Relaxed surfaces of La2Cu2In (P4/mbm)

Miller indices refer to the conventional cell with roughly a = 7.8 Å, c = 4.0 Å. A slab's termination, or an adsorbate's site, needn't be the most stable one. Unless it was free, the lattice is the bulk crystal's, which may come from another functional.

A (201) slab with O added as an adsorbate (Cu12In6La12O), relaxed in RPBE with the first 16 atoms held:
31
Lattice="7.9664 0 0 0 11.3148 0 0 0 22.6129" pbc="T T F"
Cu 6.905 2.142 6.783
Cu 5.045 7.799 6.783
La 5.328 4.765 6.962
La 6.622 10.422 6.962
In 4.038 1.491 7.319
In 7.911 7.148 7.319
Cu 1.001 0.935 7.743
La 1.461 3.941 7.668
Cu 2.982 6.593 7.743
La 2.522 9.598 7.668
Cu 7.047 4.959 9.358
Cu 4.903 10.617 9.358
La 6.609 1.917 9.688
La 5.341 7.575 9.688
In 3.983 4.328 10.056
In 0 9.985 10.056
La 2.619 1.05 10.447
La 1.369 6.768 10.392
Cu 0.962 3.729 10.71
Cu 3.084 9.321 10.771
Cu 6.979 7.628 12.28
Cu 4.993 2.083 12.365
La 6.534 4.702 12.407
In 0.119 1.656 12.708
In 3.921 7.116 12.718
La 5.559 10.385 12.718
La 2.683 3.917 13.133
Cu 2.909 0.928 13.343
Cu 1.102 6.478 13.253
La 1.19 9.585 13.443
O 7.174 9.927 14.086

A (201) slab with CH3 added as an adsorbate (CCu12H3In6La12), relaxed in RPBE with the first 16 atoms held:
34
Lattice="7.9664 0 0 0 11.3148 0 0 0 22.6129" pbc="T T F"
Cu 6.905 2.142 6.783
Cu 5.045 7.799 6.783
La 5.328 4.765 6.962
La 6.622 10.422 6.962
In 4.038 1.491 7.319
In 7.911 7.148 7.319
Cu 1.001 0.935 7.743
La 1.461 3.941 7.668
Cu 2.982 6.593 7.743
La 2.522 9.598 7.668
Cu 7.047 4.959 9.358
Cu 4.903 10.617 9.358
La 6.609 1.917 9.688
La 5.341 7.575 9.688
In 3.983 4.328 10.056
In 0 9.985 10.056
La 2.629 1.076 10.412
La 1.367 6.745 10.42
Cu 0.924 3.693 10.737
Cu 3.072 9.345 10.739
Cu 7.04 7.707 12.301
Cu 4.986 2.046 12.358
La 5.434 10.328 12.437
La 6.572 4.706 12.504
In 0.057 1.379 12.714
In 3.907 7.095 12.757
La 1.362 9.461 13.125
La 2.56 3.892 13.199
Cu 2.914 0.837 13.294
Cu 0.975 6.383 13.454
H 0.289 3.9 14.919
C 0.662 4.949 14.994
H 1.565 4.896 15.641
H 7.882 5.479 15.611

A (201) slab with CH3 added as an adsorbate (CCu12H3In6La12), relaxed in RPBE with the first 16 atoms held:
34
Lattice="7.9664 0 0 0 11.3148 0 0 0 22.6129" pbc="T T F"
Cu 6.905 2.142 6.783
Cu 5.045 7.799 6.783
La 5.328 4.765 6.962
La 6.622 10.422 6.962
In 4.038 1.491 7.319
In 7.911 7.148 7.319
Cu 1.001 0.935 7.743
La 1.461 3.941 7.668
Cu 2.982 6.593 7.743
La 2.522 9.598 7.668
Cu 7.047 4.959 9.358
Cu 4.903 10.617 9.358
La 6.609 1.917 9.688
La 5.341 7.575 9.688
In 3.983 4.328 10.056
In 0 9.985 10.056
La 2.609 1.09 10.395
La 1.345 6.722 10.431
Cu 3.037 9.365 10.73
Cu 0.904 3.693 10.792
Cu 4.959 1.978 12.26
Cu 6.937 7.676 12.366
La 5.43 10.34 12.425
La 6.408 4.684 12.64
In 0.067 1.467 12.748
In 3.871 7.233 12.707
La 1.302 9.513 13.128
Cu 2.885 0.81 13.263
La 2.769 3.895 13.281
Cu 1.037 6.452 13.302
C 4.815 4.362 14.909
H 4.661 3.341 15.32
H 5.78 4.692 15.348
H 4.077 5.035 15.399
